Relaxed structures: Fm-3m RbI(110) on Ima2 Ca2Ga2O5(010)

2 cells of RbI(110) on 1 of Ca2Ga2O5(010), with [1-10] along [001]; the film is strained by +3.3% and −0.4% in the plane and −2.1% along its normal. The learned potential PET-MAD placed the film on the substrate, for up to three pairs of terminations. DFT then relaxed up to 6 Å on each side of the interface, with the rest of the substrate held and the rest of the film rigid, and the same atoms of each slab alone.

The interface (28 Ca, 28 Ga, 14 I, 70 O and 14 Rb atoms), relaxed in r2SCAN+rVV10:
154
Lattice="5.3456 0 0 0 14.5744 0 0 0 50.4" pbc="T T F"
O 1.135 7.356 7.047
O 1.134 14.507 7.048
O 0.627 10.93 7.449
O 3.067 2.041 7.677
O 3.063 5.251 7.673
Ga 2.344 10.927 7.865
Ca 5.335 1.585 7.98
Ca 5.335 5.705 7.972
Ga 2.546 0.203 8.158
Ga 2.546 7.092 8.158
Ca 5.325 8.951 8.17
Ca 5.324 12.91 8.17
Ga 2.588 3.647 8.41
O 3.025 9.343 8.368
O 3.023 12.51 8.37
O 0.711 3.646 8.756
O 4.104 0.163 9.366
O 4.104 7.12 9.369
O 1.469 0.322 9.683
O 1.469 6.966 9.682
O 3.329 3.645 10.146
Ga 5.196 3.645 10.467
O 0.266 9.338 10.474
O 0.263 12.525 10.474
Ca 2.705 8.831 10.68
Ca 2.707 13.031 10.678
Ga 0.074 7.301 10.889
Ga 0.074 14.561 10.89
Ca 2.735 1.608 11.073
Ca 2.733 5.681 11.073
O 0.163 2.063 11.292
O 0.165 5.223 11.295
Ga 5.187 10.931 11.264
O 3.307 10.931 11.562
O 1.402 7.5 12.306
O 4.075 7.5 12.253
O 1.402 14.361 12.306
O 4.075 14.361 12.253
O 0.63 10.931 12.985
O 2.922 2.052 13.278
O 2.922 5.235 13.278
Ga 2.505 10.931 13.283
Ca 0.016 1.56 13.524
Ca 0.016 5.727 13.524
Ga 2.751 0 13.672
Ga 2.751 7.287 13.672
Ca 0.016 8.848 13.82
Ca 0.016 13.014 13.82
Ga 2.505 3.644 14.061
O 2.922 9.339 14.065
O 2.922 12.522 14.065
O 0.63 3.644 14.359
O 1.402 0.213 15.038
O 1.402 7.074 15.038
O 4.075 0.213 15.091
O 4.075 7.074 15.091
O 3.303 3.644 15.77
Ga 5.178 3.644 16.068
O 0.249 9.339 16.063
O 0.249 12.522 16.063
Ca 2.688 8.848 16.309
Ca 2.688 13.014 16.309
Ga 0.078 0 16.457
Ga 0.078 7.287 16.457
Ca 2.688 1.56 16.605
Ca 2.688 5.727 16.605
Ga 5.178 10.931 16.846
O 0.249 2.052 16.85
O 0.249 5.235 16.85
O 3.303 10.931 17.144
O 4.075 7.5 17.823
O 4.075 14.361 17.823
O 1.402 7.5 17.876
O 1.402 14.361 17.876
O 0.63 10.931 18.555
O 2.922 2.052 18.849
O 2.922 5.235 18.849
Ga 2.505 10.931 18.853
Ca 0.016 1.56 19.094
Ca 0.016 5.727 19.094
Ga 2.751 0 19.242
Ga 2.751 7.287 19.242
Ca 0.016 8.848 19.39
Ca 0.016 13.014 19.39
Ga 2.505 3.644 19.631
O 2.922 9.339 19.635
O 2.922 12.522 19.635
O 0.63 3.644 19.929
O 1.37 0.227 20.542
O 1.37 7.059 20.542
O 4.04 0.206 20.726
O 4.04 7.082 20.727
O 3.317 3.643 21.341
Ga 5.197 3.643 21.643
O 0.201 9.342 21.613
O 0.199 12.519 21.613
Ca 2.767 8.906 21.853
Ca 2.769 12.955 21.853
Ga 0.095 0.021 22.014
Ga 0.095 7.265 22.014
Ca 2.71 1.573 22.215
Ca 2.711 5.713 22.216
O 0.27 2.048 22.416
O 0.269 5.239 22.417
Ga 5.253 10.931 22.433
O 3.406 10.93 22.831
O 1.511 7.571 23.216
O 1.511 14.288 23.215
O 4.169 7.466 23.565
O 4.169 14.396 23.564
O 0.807 10.931 24.096
O 3.017 2.026 24.562
O 3.017 5.261 24.564
Ga 2.656 10.931 24.573
Ca 0.018 1.685 24.712
Ca 0.019 5.603 24.713
Ga 2.599 7.374 24.708
Ga 2.599 14.487 24.706
Ca 0.063 8.909 24.947
Ca 0.063 12.953 24.947
Ga 2.443 3.643 25.301
O 3.067 9.275 25.275
O 3.067 12.587 25.274
O 0.654 3.644 25.364
O 1.204 0.077 25.906
O 1.204 7.212 25.907
I 0.191 10.934 27.608
I 3.201 3.634 27.911
Rb 2.637 8.024 28.074
Rb 2.638 13.859 28.076
Rb 0.404 3.652 30.437
I 0.114 7.351 30.714
I 0.117 14.526 30.716
Rb 0.158 10.939 31.025
Rb 2.837 0.007 33.251
I 2.837 3.65 33.251
Rb 2.837 7.294 33.251
I 2.837 10.938 33.251
I 0.164 0.007 35.782
Rb 0.164 3.65 35.782
I 0.164 7.294 35.782
Rb 0.164 10.938 35.782
Rb 2.837 0.007 38.313
I 2.837 3.65 38.313
Rb 2.837 7.294 38.313
I 2.837 10.938 38.313
I 0.163 0.011 40.893
Rb 0.168 3.654 40.884
I 0.163 7.298 40.893
Rb 0.168 10.941 40.884
Rb 2.836 0.008 43.261
I 2.841 3.654 43.332
Rb 2.836 7.295 43.261
I 2.841 10.941 43.332

The strained slab of Fm-3m RbI(110) alone (14 I and 14 Rb atoms), relaxed in r2SCAN+rVV10:
28
Lattice="5.3456 0 0 0 14.5744 0 0 0 28.8" pbc="T T F"
I 2.863 3.644 6.848
I 2.871 10.928 6.845
Rb 2.854 7.285 6.925
Rb 2.85 14.572 6.926
Rb 0.194 3.642 9.291
I 0.179 7.284 9.308
Rb 0.192 10.93 9.29
I 0.177 14.572 9.309
Rb 2.857 0.005 11.873
I 2.857 3.649 11.873
Rb 2.857 7.292 11.873
I 2.857 10.936 11.873
I 0.184 0.005 14.405
Rb 0.184 3.649 14.405
I 0.184 7.292 14.405
Rb 0.184 10.936 14.405
Rb 2.857 0.005 16.936
I 2.857 3.649 16.936
Rb 2.857 7.292 16.936
I 2.857 10.936 16.936
I 0.183 0.01 19.516
Rb 0.188 3.652 19.507
I 0.183 7.297 19.516
Rb 0.188 10.939 19.507
Rb 2.857 0.007 21.884
Rb 2.857 7.294 21.884
I 2.861 3.652 21.955
I 2.861 10.94 21.955

The interface (28 Ca, 28 Ga, 14 I, 70 O and 14 Rb atoms), relaxed in r2SCAN+rVV10:
154
Lattice="5.3456 0 0 0 14.5744 0 0 0 50.4" pbc="T T F"
O 4.321 14.499 7.001
O 0.966 7.349 7.067
O 0.661 10.903 7.388
O 2.605 2.127 7.615
O 2.974 5.313 7.702
Ca 0.232 1.568 7.854
Ga 2.335 10.752 7.889
Ca 5.219 5.728 8.031
Ga 3.002 0.343 8.141
Ga 2.431 7.142 8.145
Ca 5.245 8.951 8.18
Ca 5.266 12.844 8.183
O 2.944 9.092 8.283
Ga 2.473 3.733 8.461
O 3.184 12.1 8.634
O 0.593 3.687 8.774
O 1.438 0.03 9.12
O 4.076 7.094 9.494
O 4.079 0.369 9.693
O 1.45 6.929 9.714
O 3.296 3.6 10.157
Ga 5.17 3.606 10.491
O 0.281 9.372 10.461
O 0.256 12.562 10.529
Ca 2.694 8.796 10.716
Ca 2.703 12.98 10.655
Ga 0.06 7.274 10.909
Ga 0.077 14.538 10.926
Ca 2.679 1.587 11.104
Ca 2.76 5.681 11.091
O 0.342 2.029 11.263
Ga 5.182 10.939 11.286
O 0.127 5.17 11.351
O 3.311 10.913 11.599
O 1.402 7.5 12.329
O 4.075 7.5 12.276
O 1.402 14.361 12.329
O 4.075 14.361 12.276
O 0.63 10.931 13.008
O 2.922 2.052 13.301
O 2.922 5.235 13.301
Ga 2.505 10.931 13.306
Ca 0.016 1.56 13.547
Ca 0.016 5.727 13.547
Ga 2.751 0 13.695
Ga 2.751 7.287 13.695
Ca 0.016 8.848 13.843
Ca 0.016 13.014 13.843
Ga 2.505 3.644 14.084
O 2.922 9.339 14.088
O 2.922 12.522 14.088
O 0.63 3.644 14.382
O 1.402 0.213 15.061
O 4.075 0.213 15.114
O 1.402 7.074 15.061
O 4.075 7.074 15.114
O 3.303 3.644 15.793
Ga 5.178 3.644 16.091
O 0.249 9.339 16.087
O 0.249 12.522 16.087
Ca 2.688 8.848 16.332
Ca 2.688 13.014 16.332
Ga 0.078 0 16.48
Ga 0.078 7.287 16.48
Ca 2.688 1.56 16.628
Ca 2.688 5.727 16.628
O 0.249 2.052 16.873
O 0.249 5.235 16.873
Ga 5.178 10.931 16.869
O 3.303 10.931 17.167
O 4.075 7.5 17.846
O 4.075 14.361 17.846
O 1.402 7.5 17.899
O 1.402 14.361 17.899
O 0.63 10.931 18.578
O 2.922 2.052 18.872
O 2.922 5.235 18.872
Ga 2.505 10.931 18.876
Ca 0.016 1.56 19.117
Ca 0.016 5.727 19.117
Ga 2.751 0 19.265
Ga 2.751 7.287 19.265
Ca 0.016 8.848 19.413
Ca 0.016 13.014 19.413
Ga 2.505 3.644 19.654
O 2.922 9.339 19.659
O 2.922 12.522 19.659
O 0.63 3.644 19.952
O 1.365 0.215 20.573
O 4.137 7.089 20.602
O 4.038 0.221 20.724
O 1.477 7.074 20.727
O 3.302 3.629 21.361
O 0.138 12.492 21.602
Ga 5.176 3.643 21.662
O 0.336 9.329 21.684
Ca 2.681 8.892 21.859
Ca 2.759 12.96 21.87
Ga 0.06 0.001 22.035
Ga 0.081 7.235 22.023
Ca 2.681 1.55 22.23
Ca 2.697 5.668 22.317
O 0.212 5.261 22.424
Ga 5.2 10.917 22.446
O 0.259 2.059 22.453
O 3.345 10.9 22.845
O 4.056 7.625 23.234
O 1.46 14.251 23.233
O 4.11 14.36 23.518
O 1.393 7.334 23.807
O 0.681 10.994 24.119
O 3.079 4.977 24.441
O 2.966 1.88 24.618
Ga 2.532 11.002 24.556
Ca 5.309 1.675 24.743
Ga 2.52 14.491 24.731
Ca 5.281 5.527 24.755
Ga 2.99 7.52 24.761
Ca 0.186 8.907 25.033
Ca 5.309 12.976 24.971
Ga 2.434 3.525 25.325
O 2.647 9.344 25.323
O 2.995 12.618 25.295
O 0.653 3.603 25.461
O 1.101 0.066 25.929
O 4.308 7.228 25.981
I 0.126 10.94 27.649
I 3.22 3.442 27.944
Rb 2.622 13.941 28.084
Rb 3.065 8.106 28.194
Rb 0.468 3.622 30.459
I 0.34 7.346 30.745
I 0.212 14.512 30.772
Rb 0.308 10.946 31.067
I 2.98 3.633 33.291
Rb 2.98 7.277 33.291
I 2.98 10.921 33.291
Rb 2.98 14.564 33.291
Rb 0.307 3.633 35.822
I 0.307 7.277 35.822
Rb 0.307 10.921 35.822
I 0.307 14.564 35.822
I 2.98 3.633 38.353
Rb 2.98 7.277 38.353
I 2.98 10.921 38.353
Rb 2.98 14.564 38.353
Rb 0.311 3.637 40.923
I 0.305 7.281 40.933
Rb 0.311 10.924 40.923
I 0.305 14.568 40.933
Rb 2.979 7.279 43.301
Rb 2.979 14.566 43.301
I 2.984 3.637 43.372
I 2.984 10.924 43.372

The interface (28 Ca, 28 Ga, 14 I, 70 O and 14 Rb atoms), relaxed in r2SCAN+rVV10:
154
Lattice="5.3456 0 0 0 14.5744 0 0 0 50.4" pbc="T T F"
O 4.294 7.371 7.017
O 4.292 14.496 7.017
O 0.68 10.931 7.412
O 2.547 2.04 7.69
O 2.545 5.252 7.689
Ca 0.135 1.558 7.894
Ca 0.135 5.734 7.895
Ga 2.343 10.93 8.001
Ga 2.946 0.212 8.193
Ga 2.948 7.081 8.194
Ca 5.263 8.989 8.202
Ca 5.263 12.876 8.199
Ga 2.386 3.646 8.508
O 3.023 9.388 8.559
O 3.023 12.471 8.559
O 0.476 3.645 8.784
O 1.366 0.091 9.269
O 1.368 7.196 9.274
O 4.041 0.398 9.716
O 4.044 6.891 9.716
O 3.253 3.644 10.197
Ga 5.131 3.643 10.51
O 0.219 9.327 10.527
O 0.214 12.536 10.526
Ca 2.695 8.833 10.743
Ca 2.697 13.03 10.741
Ga 0.078 7.297 10.904
Ga 0.078 14.568 10.903
Ca 2.647 1.607 11.101
Ca 2.647 5.682 11.101
O 0.302 2.079 11.31
O 0.3 5.208 11.312
Ga 5.162 10.932 11.301
O 3.288 10.931 11.597
O 1.402 7.5 12.329
O 4.075 7.5 12.276
O 1.402 14.361 12.329
O 4.075 14.361 12.276
O 0.63 10.931 13.008
O 2.922 2.052 13.302
O 2.922 5.235 13.302
Ga 2.505 10.931 13.306
Ca 0.016 1.56 13.547
Ca 0.016 5.727 13.547
Ga 2.751 0 13.695
Ga 2.751 7.287 13.695
Ca 0.016 8.848 13.843
Ca 0.016 13.014 13.843
Ga 2.505 3.644 14.084
O 2.922 9.339 14.089
O 2.922 12.522 14.089
O 0.63 3.644 14.382
O 1.402 0.213 15.061
O 4.075 0.213 15.114
O 1.402 7.074 15.061
O 4.075 7.074 15.114
O 3.303 3.644 15.793
Ga 5.178 3.644 16.091
O 0.249 9.339 16.087
O 0.249 12.522 16.087
Ca 2.688 8.848 16.332
Ca 2.688 13.014 16.332
Ga 0.078 0 16.48
Ga 0.078 7.287 16.48
Ca 2.688 1.56 16.628
Ca 2.688 5.727 16.628
O 0.249 2.052 16.874
O 0.249 5.235 16.874
Ga 5.178 10.931 16.869
O 3.303 10.931 17.167
O 4.075 7.5 17.846
O 4.075 14.361 17.846
O 1.402 7.5 17.899
O 1.402 14.361 17.899
O 0.63 10.931 18.579
O 2.922 2.052 18.872
O 2.922 5.235 18.872
Ga 2.505 10.931 18.876
Ca 0.016 1.56 19.117
Ca 0.016 5.727 19.117
Ga 2.751 0 19.265
Ga 2.751 7.287 19.265
Ca 0.016 8.848 19.413
Ca 0.016 13.014 19.413
Ga 2.505 3.644 19.655
O 2.922 9.339 19.659
O 2.922 12.522 19.659
O 0.63 3.644 19.952
O 4.12 0.217 20.605
O 4.121 7.071 20.604
O 1.449 0.201 20.703
O 1.449 7.085 20.702
O 3.28 3.642 21.362
Ga 5.154 3.643 21.645
O 0.283 9.354 21.648
O 0.282 12.508 21.649
Ca 2.639 8.903 21.868
Ca 2.638 12.958 21.868
Ga 0.067 0.027 22.035
Ga 0.068 7.259 22.035
Ca 2.683 1.578 22.238
Ca 2.684 5.708 22.237
O 0.185 2.039 22.418
O 0.184 5.247 22.416
Ga 5.142 10.93 22.431
O 3.282 10.931 22.818
O 4.011 7.626 23.215
O 4.01 14.236 23.218
O 1.334 7.373 23.693
O 1.333 14.486 23.696
O 0.556 10.93 24.116
O 2.96 2.071 24.478
O 2.96 5.212 24.473
Ga 2.424 10.93 24.525
Ca 5.284 1.724 24.725
Ca 5.284 5.559 24.722
Ga 2.94 7.39 24.729
Ga 2.938 14.472 24.732
Ca 0.104 8.878 25.012
Ca 0.1 12.98 25.011
Ga 2.425 3.643 25.28
O 2.584 9.271 25.273
O 2.587 12.587 25.277
O 0.642 3.642 25.46
O 4.293 0.072 25.97
O 4.295 7.21 25.965
I 0.065 10.918 27.649
I 3.198 3.667 27.905
Rb 3.067 7.98 28.187
Rb 3.056 13.806 28.171
Rb 0.489 3.623 30.432
I 0.401 14.495 30.749
I 0.403 7.325 30.757
Rb 0.429 10.911 31.05
I 3.094 3.62 33.273
Rb 3.094 7.264 33.273
I 3.094 10.908 33.273
Rb 3.094 14.551 33.273
Rb 0.421 3.62 35.804
I 0.421 7.264 35.804
Rb 0.421 10.908 35.804
I 0.421 14.551 35.804
I 3.094 3.62 38.335
Rb 3.094 7.264 38.335
I 3.094 10.908 38.335
Rb 3.094 14.551 38.335
Rb 0.425 3.624 40.906
I 0.42 7.268 40.915
Rb 0.425 10.911 40.906
I 0.42 14.556 40.915
Rb 3.094 7.266 43.283
Rb 3.094 14.553 43.283
I 3.098 3.624 43.354
I 3.098 10.911 43.354
